Relaxed structures from a DFT study of the 180° domain wall on (11-20) in wurtzite Ga0.683Sc0.317N

They can include metastable forms and reference structures, such as a clean host or a free molecule. Learned potentials proposed many of the starting structures, and made any amorphous part.

The alloy with the wall at one place (Ga82N120Sc38), relaxed in r2SCAN+rVV10:
240
Lattice="10.3913 0 0.0047 0 11.4031 -0.0085 0.0122 2.8314 24.7878" pbc="T T T"
Ga 7.461 4.953 0.846
Sc 10.34 8.818 0.839
N 2.709 8.902 0.833
Ga 2.196 10.803 0.838
Sc 7.731 10.77 0.829
N 0.157 10.919 0.833
N 8.036 3.089 0.895
N 2.769 3.179 0.895
Ga 10.056 3.173 0.889
N 0.268 5 0.867
Ga 2.249 5.042 0.869
N 5.49 5.17 0.896
Ga 4.805 8.848 0.909
N 8.253 8.83 0.894
N 5.585 10.589 0.859
Sc 4.878 3.223 0.972
N 2.81 0.314 2.412
N 8.118 5.926 2.373
N 2.889 6.047 2.408
Ga 10.047 0.389 2.538
N 0.265 2.242 2.497
Ga 2.216 2.17 2.473
Ga 10.043 5.935 2.46
Ga 4.839 6.035 2.47
N 0.335 7.743 2.544
Ga 2.286 7.891 2.478
N 5.363 7.916 2.513
Sc 7.471 7.892 2.493
Sc 4.913 11.631 2.491
N 8.094 0.324 2.637
N 5.546 2.164 2.612
Ga 7.474 2.158 2.554
N 5.474 4.958 3.991
N 2.9 3.02 4.107
Sc 2.219 4.98 4.099
Sc 7.588 4.985 4.126
N 2.84 8.936 4.053
Ga 4.827 8.883 4.125
Ga 2.253 10.828 4.074
N 0.31 10.89 4.137
N 8.109 3 4.175
Ga 4.864 3.098 4.152
Ga 10.039 3.09 4.159
N 0.096 5 4.168
N 8.071 8.881 4.23
Sc 10.143 8.854 4.18
N 5.525 10.693 4.236
Ga 7.476 10.751 4.22
Sc 4.952 5.888 5.748
N 5.41 7.903 5.698
N 2.924 11.744 5.661
Ga 4.87 11.742 5.73
N 0.32 2.217 5.767
Ga 2.28 2.18 5.757
N 5.484 2.203 5.786
Ga 7.447 2.161 5.785
N 2.879 5.835 5.833
N 0.305 7.764 5.837
Sc 2.368 7.833 5.81
Ga 7.408 7.93 5.783
N 8.092 11.728 5.799
Ga 10.05 11.772 5.776
Ga 10.016 5.949 5.854
N 8.03 6.052 5.913
N 5.473 10.881 7.346
N 2.886 3.086 7.444
Ga 4.862 3.103 7.422
N 8.115 3.094 7.375
Ga 10.071 3.099 7.4
N 5.568 4.896 7.425
N 7.931 8.928 7.369
N 0.23 10.834 7.394
Sc 2.303 10.816 7.436
Ga 7.445 10.818 7.379
N 0.258 4.986 7.468
Ga 2.233 4.975 7.452
Ga 7.499 4.953 7.465
Sc 10.057 8.847 7.458
Sc 4.964 8.883 7.469
N 2.844 8.833 7.555
N 0.316 2.114 8.96
Ga 7.468 2.232 9.017
N 2.845 5.991 9.012
N 8.031 11.718 9.034
Ga 10.022 11.693 9.046
Ga 2.266 2.136 9.077
N 5.513 2.337 9.083
N 8.059 5.836 9.117
Sc 4.928 5.913 9.095
Ga 10.041 5.922 9.127
Ga 2.222 7.847 9.122
Sc 7.545 7.859 9.092
Sc 4.953 11.747 9.124
N 0.231 7.812 9.182
N 5.497 7.87 9.189
N 2.884 11.708 9.209
N 8.117 3.149 10.579
Ga 7.476 10.691 10.637
Ga 4.829 3.107 10.749
Sc 10.168 3.093 10.712
N 8.169 8.905 10.73
N 5.537 10.562 10.706
N 0.281 10.726 10.688
N 2.819 2.995 10.772
Ga 7.431 4.94 10.755
Sc 2.333 5.038 10.78
N 0.283 5.086 10.758
N 2.838 8.813 10.758
Ga 4.815 8.777 10.758
Ga 10.088 8.833 10.776
Ga 2.248 10.716 10.767
N 5.426 4.965 10.883
N 8.025 11.621 12.211
N 5.497 2.153 12.268
Sc 7.595 2.19 12.318
Ga 10.033 11.597 12.326
Ga 2.257 2.047 12.405
N 8.084 5.809 12.366
Ga 4.833 6.03 12.408
Ga 10.069 5.977 12.368
N 0.235 7.847 12.373
Sc 7.514 7.798 12.356
Ga 2.255 7.876 12.38
N 5.402 7.854 12.357
N 2.841 11.607 12.41
Sc 4.965 11.597 12.382
N 0.22 2.058 12.498
N 2.837 6.061 12.481
N 10.095 10.612 14.005
Sc 7.993 10.688 14.046
N 2.402 3.127 14.09
Sc 5.405 3.138 14.09
Ga 0.376 3.162 14.14
Ga 8.162 4.913 14.113
Ga 2.923 5.038 14.142
N 10.168 4.998 14.091
N 4.89 5.095 14.075
Ga 5.498 8.739 14.1
N 7.465 8.742 14.148
Ga 0.33 8.8 14.08
N 2.338 8.829 14.092
Ga 2.972 10.654 14.125
N 7.507 3.132 14.17
N 5.003 10.608 14.227
N 4.92 7.734 15.635
N 10.174 7.788 15.646
Sc 0.311 11.738 15.635
Ga 2.954 2.149 15.737
N 7.496 5.774 15.718
Ga 0.366 5.93 15.703
Ga 5.548 5.884 15.67
N 2.312 5.959 15.746
Ga 2.959 7.827 15.653
N 2.397 11.684 15.659
N 7.518 11.826 15.716
N 4.886 2.097 15.808
Ga 8.133 2.262 15.76
N 10.091 2.325 15.751
Sc 8.101 7.744 15.771
Ga 5.559 11.703 15.758
N 4.879 4.889 17.2
N 2.298 3.094 17.328
Ga 5.553 3.068 17.349
Ga 2.943 4.933 17.31
Sc 0.36 8.848 17.333
N 2.475 8.892 17.259
Ga 3.002 10.802 17.296
N 7.52 3.112 17.427
Ga 0.344 3.154 17.383
Ga 8.165 4.966 17.361
N 10.133 5.025 17.369
Sc 5.424 8.81 17.356
N 4.982 10.843 17.395
Sc 8.048 10.776 17.417
N 10.114 10.807 17.373
N 7.546 8.768 17.489
Sc 5.495 5.873 18.923
N 7.589 5.992 18.928
Ga 0.364 11.737 18.934
N 2.31 11.759 18.854
Ga 2.949 2.198 18.957
N 4.904 2.204 18.974
Ga 8.15 2.176 19.036
N 10.122 2.209 19.025
N 2.365 5.763 18.988
Ga 0.397 5.885 19.01
Sc 2.814 7.794 19.027
N 4.858 7.804 19.038
Ga 8.236 7.836 19.049
Ga 5.54 11.764 19.015
N 10.255 7.778 19.077
N 7.498 11.755 19.133
N 10.211 10.676 20.515
N 4.906 10.771 20.546
Ga 0.389 3.146 20.638
N 2.334 3.063 20.637
Ga 5.536 3.079 20.598
N 7.487 3.058 20.619
N 4.917 4.909 20.649
Ga 8.221 10.727 20.621
Sc 2.844 10.759 20.618
Ga 2.958 4.925 20.662
Sc 8.171 5.012 20.656
N 10.253 5.019 20.669
Ga 0.351 8.773 20.693
Sc 5.564 8.834 20.654
N 7.683 8.815 20.676
N 2.302 8.765 20.777
N 7.687 11.722 22.231
N 4.864 13.59 22.168
Ga 8.169 13.631 22.24
Ga 0.424 5.972 22.294
N 2.402 5.953 22.31
Sc 5.47 5.994 22.344
Ga 8.205 7.833 22.317
N 10.165 7.818 22.313
Sc 0.257 11.711 22.277
Sc 5.549 11.685 22.265
Ga 2.934 13.592 22.29
N 10.122 13.741 22.292
N 7.551 6.016 22.351
Ga 2.946 7.871 22.372
N 4.872 7.977 22.403
N 2.359 11.73 22.401
N 7.561 3.208 23.798
Sc 5.47 3.101 23.903
N 2.363 3.167 23.91
Ga 0.344 3.26 23.887
Ga 8.163 5.033 23.899
N 10.164 5.092 23.921
Ga 0.361 8.749 23.913
N 7.526 8.653 23.909
Sc 8.111 10.609 23.938
N 10.172 10.553 23.884
Ga 2.93 10.678 23.934
Ga 2.925 5.03 23.967
N 4.89 5.025 24.011
N 2.341 8.82 23.954
Ga 5.538 8.848 23.977
N 4.951 10.688 24.024

The alloy with the wall at one place (Ga82N120Sc38), relaxed in r2SCAN+rVV10:
240
Lattice="10.3913 0 0.0003 0 11.4031 -0.0057 0.0015 2.8376 24.786" pbc="T T T"
N 2.861 3.158 0.84
N 0.228 4.975 0.826
Ga 10.087 8.77 0.821
N 0.286 10.601 0.753
Sc 4.976 3.183 0.864
Ga 9.955 3.16 0.904
Ga 2.218 4.999 0.911
Ga 7.444 5.007 0.885
N 5.467 5.158 0.859
N 2.877 8.829 0.878
Ga 4.866 8.803 0.907
N 8.11 8.78 0.925
Ga 2.28 10.661 0.868
Sc 7.523 10.708 0.869
N 7.926 3.159 0.971
N 5.42 10.642 1.021
N 2.777 0.328 2.444
Sc 10.181 0.385 2.421
Ga 4.799 5.963 2.45
N 0.26 7.762 2.376
Ga 2.209 7.832 2.422
N 5.408 7.798 2.448
N 8.139 0.433 2.481
Ga 2.247 2.253 2.458
N 0.306 2.387 2.513
N 8.134 5.818 2.482
Ga 10.057 5.892 2.457
N 2.832 5.956 2.519
Ga 4.787 11.69 2.519
N 5.466 2.096 2.579
Ga 7.422 2.211 2.585
Sc 7.489 7.777 2.556
N 5.504 4.915 3.945
N 2.867 3.132 4.105
Ga 4.831 3.095 4.106
Ga 2.217 4.983 4.135
Ga 7.452 4.96 4.074
N 2.639 8.874 4.074
Sc 4.773 8.879 4.085
Ga 2.211 10.82 4.107
N 5.404 10.839 4.145
N 8.081 3.121 4.194
Ga 10.039 3.173 4.171
N 0.26 5.044 4.152
N 8.083 8.835 4.238
Sc 10.179 8.822 4.16
Sc 7.496 10.812 4.159
N 0.251 10.852 4.192
Ga 2.243 2.225 5.744
Sc 4.92 5.857 5.701
N 8.018 6.004 5.657
N 5.464 7.841 5.723
N 2.88 11.784 5.664
Ga 4.834 11.795 5.716
N 0.289 2.222 5.792
N 5.461 2.245 5.751
Ga 7.432 2.203 5.797
N 2.833 5.807 5.787
Ga 9.997 5.961 5.766
Sc 2.255 7.79 5.847
Ga 7.45 7.88 5.784
Ga 10.032 11.75 5.795
N 0.191 7.795 5.918
N 8.088 11.777 5.872
N 0.218 10.661 7.32
N 5.446 10.853 7.305
N 8.124 3.047 7.378
N 2.841 3.117 7.424
Ga 4.818 3.136 7.371
Ga 10.055 3.143 7.414
N 5.504 4.946 7.434
N 0.173 5.039 7.432
Ga 2.175 4.982 7.434
Sc 7.563 5.019 7.441
Sc 4.999 8.849 7.448
Sc 2.288 10.734 7.379
Ga 7.425 10.798 7.399
N 2.926 8.773 7.527
N 7.96 8.846 7.467
Ga 9.962 8.81 7.452
N 5.505 2.241 8.93
Ga 7.446 2.209 8.972
N 7.992 11.737 9.007
Sc 10.089 11.728 9.016
N 0.28 2.343 9.086
Ga 2.22 2.256 9.103
N 2.743 5.961 9.068
Sc 4.842 6.009 9.087
Ga 10.047 6.017 9.106
N 0.251 7.879 9.069
Ga 2.207 7.862 9.094
Sc 4.862 11.723 9.09
N 2.732 11.761 9.144
N 8.089 6.067 9.165
Ga 7.456 7.888 9.16
N 5.526 7.956 9.229
N 8.002 3.24 10.535
N 2.837 3.181 10.706
Sc 4.95 3.151 10.68
Ga 10.015 3.27 10.663
Ga 2.225 5.018 10.702
N 0.245 5.089 10.72
Ga 7.474 5.088 10.711
N 2.81 8.844 10.668
Ga 10.08 8.76 10.711
Ga 4.817 8.905 10.743
N 0.192 10.615 10.682
Ga 2.223 10.694 10.7
Sc 7.536 10.659 10.714
N 5.493 5.084 10.754
N 8.121 8.696 10.752
N 5.442 10.7 10.794
Ga 2.937 2.143 12.381
N 4.967 2.058 12.436
Sc 8.041 2.302 12.409
N 10.133 2.338 12.395
N 2.359 6.006 12.436
Ga 8.186 7.764 12.445
Ga 2.88 7.904 12.404
N 4.843 8.022 12.443
Sc 0.257 11.721 12.417
N 2.381 11.699 12.383
N 7.583 11.74 12.44
N 7.623 5.924 12.48
Ga 0.343 6.005 12.464
Sc 5.508 6.085 12.515
N 10.17 7.837 12.462
Ga 5.553 11.65 12.468
N 2.312 8.94 13.935
N 2.364 3.12 13.989
Ga 0.369 3.201 14.028
Ga 2.923 5.005 14.049
N 7.464 8.691 13.981
Ga 0.374 8.828 14.025
Ga 5.521 8.824 14.033
Ga 2.991 10.775 13.988
Sc 5.457 3.113 14.144
Ga 8.178 5.007 14.113
N 10.144 5.057 14.065
N 10.056 10.621 14.052
N 5.007 10.738 14.11
Sc 8.006 10.682 14.102
N 7.517 3.195 14.193
N 4.844 5.058 14.169
Sc 2.848 7.821 15.634
N 4.956 7.812 15.608
N 2.33 11.737 15.565
Ga 2.924 2.193 15.665
N 10.095 2.338 15.679
N 2.299 5.832 15.691
Ga 0.37 5.934 15.704
Ga 5.541 5.945 15.732
N 7.502 5.873 15.732
Sc 8.177 7.825 15.72
N 10.293 7.841 15.69
Sc 0.26 11.713 15.678
N 4.879 2.125 15.847
Ga 8.144 2.259 15.77
Ga 5.557 11.713 15.764
N 7.555 11.771 15.841
N 2.279 3.182 17.213
Ga 0.343 3.239 17.287
Ga 2.953 5.006 17.326
N 10.097 5.087 17.333
Sc 5.515 8.786 17.336
Sc 2.853 10.721 17.335
N 4.917 10.745 17.299
Ga 5.553 3.163 17.357
N 7.525 3.168 17.388
N 4.917 5.024 17.352
Ga 8.138 5.016 17.354
Ga 0.373 8.736 17.393
N 2.335 8.716 17.425
N 7.61 8.865 17.448
N 10.196 10.603 17.366
Ga 8.2 10.732 17.388
N 4.907 2.297 18.946
N 10.199 2.315 18.943
N 7.506 5.965 18.948
Sc 2.843 2.256 18.993
Ga 8.215 2.254 18.968
Ga 0.356 5.944 18.975
N 2.313 5.9 19.006
Ga 5.531 5.945 18.976
N 4.853 7.743 18.975
Ga 2.92 7.783 19.016
Ga 8.178 7.825 19.029
N 10.151 7.826 19.036
Sc 5.543 11.75 18.98
N 7.694 11.768 18.953
Sc 0.27 11.675 19.072
N 2.36 11.662 19.108
Ga 8.154 5.019 20.547
N 10.096 4.996 20.542
N 7.628 3.134 20.603
Ga 0.331 3.159 20.639
N 4.892 5.155 20.645
N 2.364 8.821 20.603
Sc 5.54 3.175 20.67
Ga 2.937 5.036 20.684
Sc 5.469 8.719 20.681
N 7.55 8.677 20.657
Ga 0.387 8.8 20.658
Ga 2.957 10.705 20.689
N 4.935 10.718 20.699
Sc 8.112 10.674 20.657
N 2.29 3.186 20.773
N 10.172 10.643 20.779
N 7.578 5.969 22.157
N 4.804 13.425 22.212
Ga 8.149 13.574 22.243
N 2.307 5.849 22.348
Sc 0.239 5.877 22.35
Ga 5.583 6.01 22.254
Ga 8.194 7.817 22.276
N 10.188 7.91 22.321
Ga 0.37 11.639 22.339
N 2.324 11.635 22.337
Ga 5.518 11.657 22.3
N 7.458 11.762 22.255
Ga 2.887 13.517 22.287
N 10.141 13.547 22.267
Sc 2.851 7.844 22.394
N 4.911 7.815 22.441
N 7.37 2.997 23.796
N 5.026 5.03 23.827
Sc 5.26 2.998 23.942
Ga 0.373 3.064 23.898
Sc 7.929 4.941 23.941
Ga 2.971 4.982 23.926
N 7.548 8.66 23.896
Ga 5.549 8.838 23.933
Ga 0.324 8.865 23.948
N 4.984 10.706 23.935
Sc 8.044 10.665 23.914
N 10.144 10.69 23.901
N 2.451 3.09 23.961
Ga 2.947 10.707 23.951
N 10.055 4.854 24.073
N 2.306 8.908 24.074

The alloy with the wall at one place (Ga82N120Sc38), relaxed in r2SCAN+rVV10:
240
Lattice="10.3913 0 0 0 11.4031 0 0.0022 2.8254 24.7874" pbc="T T T"
N 2.862 3.158 0.838
N 0.229 4.976 0.825
Ga 10.088 8.771 0.821
N 0.285 10.602 0.754
Sc 4.977 3.184 0.86
Ga 9.957 3.16 0.905
Ga 2.219 4.999 0.91
Ga 7.446 5.008 0.885
N 5.469 5.159 0.856
N 2.877 8.829 0.878
Ga 4.866 8.803 0.905
N 8.11 8.782 0.926
Ga 2.279 10.661 0.868
Sc 7.525 10.709 0.868
N 7.929 3.16 0.973
N 5.422 10.641 1.014
N 2.776 0.327 2.445
Sc 10.184 0.385 2.424
Ga 4.8 5.964 2.446
N 0.259 7.764 2.377
Ga 2.209 7.833 2.422
N 5.41 7.799 2.446
Ga 4.787 0.287 2.515
N 8.142 0.434 2.482
Ga 2.248 2.253 2.455
N 0.306 2.388 2.515
N 8.135 5.819 2.482
Ga 10.059 5.893 2.457
N 2.834 5.957 2.518
N 5.469 2.095 2.571
Ga 7.425 2.212 2.587
Sc 7.49 7.778 2.556
N 5.507 4.914 3.937
N 2.87 3.133 4.102
Ga 4.835 3.094 4.097
Ga 2.219 4.985 4.135
Ga 7.454 4.961 4.075
N 2.641 8.873 4.073
Sc 4.775 8.879 4.083
Ga 2.212 10.817 4.112
N 5.404 10.839 4.13
N 8.083 3.122 4.202
Ga 10.04 3.174 4.174
N 0.262 5.045 4.151
N 8.079 8.838 4.242
Sc 10.175 8.823 4.162
Sc 7.496 10.816 4.159
N 0.253 10.851 4.196
Ga 2.239 2.222 5.734
N 5.469 2.24 5.736
Sc 4.919 5.854 5.692
N 8.021 6.003 5.656
N 5.463 7.835 5.719
N 2.876 11.781 5.671
Ga 4.828 11.795 5.698
N 0.288 2.226 5.796
Ga 7.439 2.202 5.806
N 2.831 5.809 5.788
Ga 9.997 5.964 5.763
Sc 2.248 7.793 5.845
Ga 7.447 7.876 5.785
Ga 10.045 11.75 5.8
N 0.186 7.8 5.922
N 8.101 11.779 5.874
Ga 4.807 3.141 7.341
N 0.22 10.671 7.343
N 5.452 10.829 7.255
N 8.136 3.043 7.404
N 2.844 3.12 7.406
Ga 10.072 3.139 7.439
N 5.512 4.937 7.414
N 0.18 5.035 7.426
Ga 2.171 4.977 7.436
Sc 7.565 5.018 7.444
Sc 4.978 8.84 7.444
Sc 2.301 10.749 7.418
Ga 7.416 10.781 7.377
N 2.908 8.781 7.527
N 7.963 8.842 7.475
Ga 9.964 8.818 7.468
N 5.437 2.261 8.898
Ga 7.41 2.23 8.975
N 7.857 11.739 9.012
Sc 10.01 11.753 8.997
Ga 2.3 2.198 9.059
N 0.319 2.309 9.072
N 2.703 5.963 9.062
Sc 4.828 5.999 9.055
Ga 10.092 6.036 9.074
Ga 7.453 7.844 9.127
N 0.23 7.893 9.068
Ga 2.222 7.853 9.075
Sc 5.01 11.713 9.057
N 8.091 6.052 9.154
N 5.47 7.922 9.191
N 2.855 11.743 9.154
Sc 5.409 3.171 10.729
N 7.526 3.238 10.652
N 10.016 10.637 10.717
Ga 0.407 3.241 10.79
N 2.427 3.169 10.788
Ga 8.188 5.041 10.817
Ga 2.868 5.062 10.82
N 10.191 5.07 10.794
Ga 0.293 8.84 10.795
N 2.307 8.865 10.77
Ga 3.02 10.691 10.807
Sc 7.899 10.653 10.781
N 4.833 5.095 10.864
N 7.517 8.654 10.875
Ga 5.54 8.802 10.9
N 5.051 10.659 10.884
N 4.917 2.065 12.417
Ga 2.961 2.152 12.385
Sc 8.126 2.279 12.386
N 10.212 2.289 12.393
Ga 0.361 5.997 12.425
N 2.324 6.023 12.442
Ga 8.192 7.773 12.427
Ga 2.9 7.938 12.377
N 10.143 7.854 12.415
Sc 0.345 11.659 12.351
N 2.44 11.672 12.377
N 7.478 11.749 12.446
N 7.622 5.901 12.462
Sc 5.527 6.052 12.494
N 4.824 7.998 12.463
Ga 5.521 11.652 12.479
N 2.307 8.932 13.945
N 2.377 3.123 14.005
Ga 0.389 3.193 14.046
N 7.466 8.687 13.99
Ga 0.363 8.825 14.021
N 10.062 10.634 14.017
Ga 2.998 10.765 14.022
Sc 5.466 3.105 14.126
Ga 2.927 5.01 14.06
Ga 8.186 4.993 14.107
N 10.154 5.055 14.051
Ga 5.518 8.814 14.061
N 5.003 10.728 14.138
Sc 8.003 10.686 14.09
N 7.537 3.17 14.162
N 4.855 5.061 14.166
Sc 2.849 7.818 15.638
N 4.958 7.805 15.626
N 2.326 11.745 15.574
Ga 2.935 2.197 15.671
N 10.097 2.339 15.686
N 2.299 5.831 15.697
Ga 0.37 5.929 15.694
Ga 5.545 5.94 15.733
N 7.505 5.858 15.723
Sc 8.172 7.816 15.722
N 10.287 7.838 15.681
Sc 0.258 11.714 15.66
N 4.892 2.126 15.838
Ga 8.146 2.255 15.762
Ga 5.563 11.709 15.772
N 7.563 11.764 15.838
N 2.284 3.182 17.22
Ga 0.348 3.239 17.291
Ga 2.956 5.005 17.331
N 10.1 5.087 17.33
Sc 5.516 8.789 17.346
Sc 2.85 10.722 17.339
N 4.915 10.748 17.31
Ga 5.556 3.162 17.354
N 7.527 3.164 17.382
N 4.919 5.021 17.353
Ga 8.142 5.012 17.351
Ga 0.372 8.736 17.387
N 2.333 8.715 17.426
N 7.61 8.863 17.45
N 10.199 10.602 17.354
Ga 8.205 10.728 17.385
N 4.91 2.296 18.944
N 10.201 2.315 18.944
N 7.508 5.963 18.944
Sc 2.845 2.253 18.997
Ga 8.218 2.253 18.965
Ga 0.358 5.944 18.973
N 2.314 5.901 19.008
Ga 5.532 5.943 18.976
N 4.853 7.741 18.98
Ga 2.92 7.783 19.017
Ga 8.179 7.824 19.029
N 10.152 7.827 19.033
Sc 5.549 11.751 18.984
N 7.701 11.766 18.951
Sc 0.266 11.674 19.065
N 2.356 11.662 19.111
Ga 8.156 5.019 20.545
N 10.098 4.996 20.54
N 7.63 3.133 20.6
Ga 0.332 3.16 20.638
N 4.894 5.154 20.644
N 2.365 8.821 20.604
Sc 5.542 3.175 20.667
Ga 2.938 5.036 20.685
Sc 5.47 8.719 20.683
N 7.551 8.676 20.657
Ga 0.388 8.8 20.656
Ga 2.956 10.705 20.689
N 4.935 10.717 20.7
Sc 8.115 10.672 20.657
N 2.291 3.187 20.774
N 10.174 10.644 20.776
N 7.58 5.968 22.156
N 4.804 13.425 22.209
Ga 8.15 13.574 22.241
N 2.307 5.849 22.347
Sc 0.239 5.877 22.348
Ga 5.585 6.01 22.253
Ga 8.196 7.816 22.275
N 10.19 7.91 22.319
Ga 0.371 11.64 22.337
N 2.325 11.635 22.338
Ga 5.519 11.657 22.3
N 7.459 11.763 22.254
Ga 2.888 13.517 22.287
N 10.142 13.547 22.266
Sc 2.851 7.844 22.395
N 4.911 7.814 22.442
N 7.373 2.998 23.794
N 5.026 5.03 23.825
Sc 5.264 2.999 23.938
Ga 0.373 3.065 23.898
Sc 7.931 4.942 23.941
Ga 2.971 4.982 23.925
N 7.55 8.661 23.896
Ga 5.551 8.838 23.932
Ga 0.324 8.866 23.948
N 4.984 10.706 23.934
Sc 8.044 10.666 23.914
N 10.144 10.691 23.9
N 2.451 3.09 23.962
Ga 2.947 10.707 23.951
N 10.056 4.854 24.073
N 2.306 8.908 24.073

The alloy with the wall at one place (Ga82N120Sc38), relaxed in r2SCAN+rVV10:
240
Lattice="10.3913 0 0 0 11.4031 0 0.0022 2.8254 24.7874" pbc="T T T"
N 2.869 3.158 0.846
N 0.235 4.974 0.831
Ga 10.093 8.77 0.827
N 0.292 10.601 0.759
Sc 4.984 3.183 0.87
Ga 9.962 3.159 0.909
Ga 2.225 4.999 0.916
Ga 7.451 5.007 0.89
N 5.474 5.158 0.863
N 2.883 8.829 0.885
Ga 4.872 8.803 0.912
N 8.116 8.781 0.931
Ga 2.286 10.661 0.873
Sc 7.529 10.708 0.875
N 7.933 3.159 0.977
N 5.426 10.642 1.024
N 2.784 0.328 2.45
Sc 10.189 0.384 2.428
N 0.267 7.762 2.382
Ga 2.217 7.832 2.429
N 8.147 0.433 2.487
Ga 2.256 2.253 2.463
N 0.314 2.386 2.518
N 8.142 5.818 2.487
Ga 10.065 5.892 2.462
N 2.84 5.956 2.525
Ga 4.807 5.962 2.454
N 5.416 7.798 2.453
Ga 4.795 11.69 2.528
N 5.474 2.096 2.585
Ga 7.43 2.211 2.592
Sc 7.497 7.776 2.561
N 5.514 4.915 3.949
N 2.877 3.132 4.11
Ga 4.841 3.095 4.113
Ga 2.226 4.984 4.141
Ga 7.462 4.959 4.078
N 2.649 8.874 4.081
Sc 4.783 8.879 4.09
Ga 2.219 10.818 4.114
N 5.414 10.839 4.145
N 8.09 3.119 4.202
Ga 10.048 3.171 4.175
N 0.27 5.042 4.155
N 8.091 8.835 4.242
Sc 10.187 8.821 4.166
N 0.26 10.849 4.198
Sc 7.506 10.811 4.164
Ga 2.255 2.225 5.747
Sc 4.928 5.858 5.704
N 8.032 6.003 5.658
N 5.473 7.841 5.728
N 2.889 11.783 5.67
Ga 4.842 11.793 5.716
N 0.301 2.22 5.792
N 5.471 2.242 5.758
Ga 7.442 2.198 5.806
N 2.841 5.808 5.794
Ga 10.01 5.959 5.769
Ga 7.461 7.877 5.788
Ga 10.044 11.749 5.802
N 0.203 7.793 5.922
Sc 2.265 7.791 5.854
N 8.1 11.774 5.879
N 0.225 10.665 7.331
N 5.46 10.843 7.295
N 8.135 3.036 7.391
N 2.857 3.118 7.426
Ga 4.835 3.137 7.38
Ga 10.067 3.131 7.418
N 5.519 4.947 7.431
N 0.184 5.03 7.434
Ga 2.188 4.983 7.445
Sc 7.578 5.013 7.439
Sc 2.299 10.739 7.393
Ga 7.436 10.789 7.401
N 2.932 8.776 7.54
Sc 5.005 8.841 7.458
N 7.976 8.843 7.467
Ga 9.98 8.808 7.461
Ga 7.462 2.212 8.995
N 5.518 2.263 8.953
N 7.966 11.714 9.029
Sc 10.077 11.704 9.035
Ga 2.234 2.248 9.089
N 0.296 2.315 9.076
N 2.759 5.952 9.082
Sc 4.871 5.983 9.095
Ga 10.053 6.018 9.093
N 0.26 7.878 9.076
Ga 2.223 7.855 9.1
Sc 4.902 11.728 9.074
N 2.783 11.764 9.145
N 8.094 6.062 9.159
N 5.537 7.942 9.232
Ga 7.472 7.888 9.15
N 8.094 3.237 10.547
Sc 4.899 3.121 10.719
N 2.795 3.188 10.728
Ga 10.048 3.251 10.662
N 0.238 5.106 10.735
Ga 2.19 5.059 10.749
Ga 7.484 5.075 10.723
Ga 10.066 8.742 10.743
N 2.858 8.812 10.711
N 0.304 10.576 10.659
Ga 2.262 10.692 10.708
N 5.552 5.038 10.77
N 8.14 8.7 10.765
Ga 4.815 8.862 10.779
N 5.397 10.703 10.821
Sc 7.481 10.667 10.751
N 5.565 2.044 12.332
Ga 2.211 2.219 12.3
Sc 7.703 2.223 12.333
N 0.174 2.341 12.338
Ga 7.446 7.812 12.331
Ga 2.241 7.863 12.303
N 2.752 11.724 12.339
N 8.232 11.688 12.313
N 8.009 5.947 12.401
N 2.801 5.997 12.359
Ga 10.024 6.011 12.362
Sc 4.917 6.052 12.427
N 0.263 7.827 12.361
N 5.461 8.009 12.355
Ga 4.843 11.69 12.361
Sc 10.305 11.651 12.37
N 2.34 8.926 13.947
N 2.368 3.131 14.028
N 7.521 8.734 14.03
Sc 5.447 3.088 14.123
Ga 0.336 3.244 14.085
Ga 2.914 4.989 14.08
Ga 8.12 4.987 14.144
N 10.11 5.065 14.084
Ga 0.349 8.815 14.07
Ga 5.527 8.869 14.07
N 10.08 10.591 14.119
Sc 8.003 10.707 14.08
Ga 2.931 10.751 14.058
N 4.982 10.758 14.105
N 7.53 3.169 14.181
N 4.876 5.036 14.202
Sc 2.856 7.82 15.631
N 4.956 7.819 15.6
N 2.31 11.747 15.594
Ga 2.927 2.194 15.676
N 10.082 2.349 15.698
N 2.293 5.833 15.693
Ga 0.364 5.932 15.701
N 7.492 5.878 15.742
Ga 5.545 5.95 15.734
Sc 8.185 7.83 15.728
N 10.296 7.829 15.707
Sc 0.244 11.722 15.703
N 4.879 2.121 15.844
Ga 8.134 2.263 15.774
Ga 5.558 11.714 15.755
N 7.556 11.776 15.839
N 2.278 3.185 17.223
Ga 0.342 3.245 17.303
Ga 2.953 5.009 17.334
N 10.097 5.091 17.34
Sc 5.516 8.787 17.339
N 4.918 10.744 17.296
Ga 5.548 3.168 17.355
N 7.518 3.173 17.393
N 4.913 5.031 17.359
Ga 8.137 5.019 17.362
Ga 0.375 8.739 17.405
N 2.336 8.716 17.427
N 10.192 10.601 17.388
Sc 2.853 10.72 17.35
Ga 8.196 10.733 17.39
N 7.607 8.868 17.459
N 4.907 2.299 18.946
Sc 2.844 2.258 19.001
Ga 8.211 2.256 18.972
N 10.196 2.316 18.951
Ga 0.356 5.947 18.982
N 2.313 5.903 19.011
Ga 5.53 5.946 18.982
N 7.506 5.968 18.955
N 4.854 7.746 18.978
Ga 2.921 7.786 19.02
Ga 8.178 7.829 19.036
N 10.151 7.827 19.044
Sc 5.543 11.752 18.978
N 7.69 11.772 18.955
Sc 0.271 11.677 19.085
N 2.363 11.664 19.119
N 10.098 4.997 20.549
N 7.629 3.136 20.609
Ga 0.332 3.161 20.646
Ga 8.155 5.021 20.553
N 2.366 8.822 20.608
Sc 5.541 3.176 20.671
Ga 2.938 5.038 20.69
N 4.894 5.157 20.651
Sc 5.471 8.72 20.685
N 7.552 8.679 20.665
Ga 0.388 8.802 20.666
Ga 2.961 10.706 20.698
N 4.939 10.72 20.702
Sc 8.111 10.676 20.659
N 2.291 3.188 20.779
N 10.171 10.644 20.789
N 7.582 5.971 22.164
N 4.807 13.427 22.215
Ga 8.152 13.575 22.247
Ga 5.587 6.011 22.259
Ga 8.198 7.818 22.282
N 10.192 7.91 22.327
Ga 0.373 11.64 22.346
N 2.328 11.636 22.345
Ga 5.522 11.658 22.304
N 7.461 11.764 22.26
Ga 2.89 13.518 22.293
N 10.144 13.547 22.273
Sc 0.242 5.878 22.355
N 2.31 5.85 22.354
Sc 2.854 7.845 22.4
N 4.914 7.816 22.446
N 7.375 2.998 23.801
N 5.031 5.031 23.832
Sc 5.266 2.998 23.945
Ga 0.377 3.065 23.904
Sc 7.934 4.941 23.946
Ga 2.976 4.983 23.931
N 7.553 8.662 23.903
Ga 5.554 8.838 23.938
N 4.988 10.707 23.939
Sc 8.049 10.666 23.919
N 10.15 10.69 23.908
N 2.455 3.091 23.967
Ga 0.329 8.865 23.955
Ga 2.952 10.707 23.958
N 10.059 4.854 24.078
N 2.311 8.908 24.08
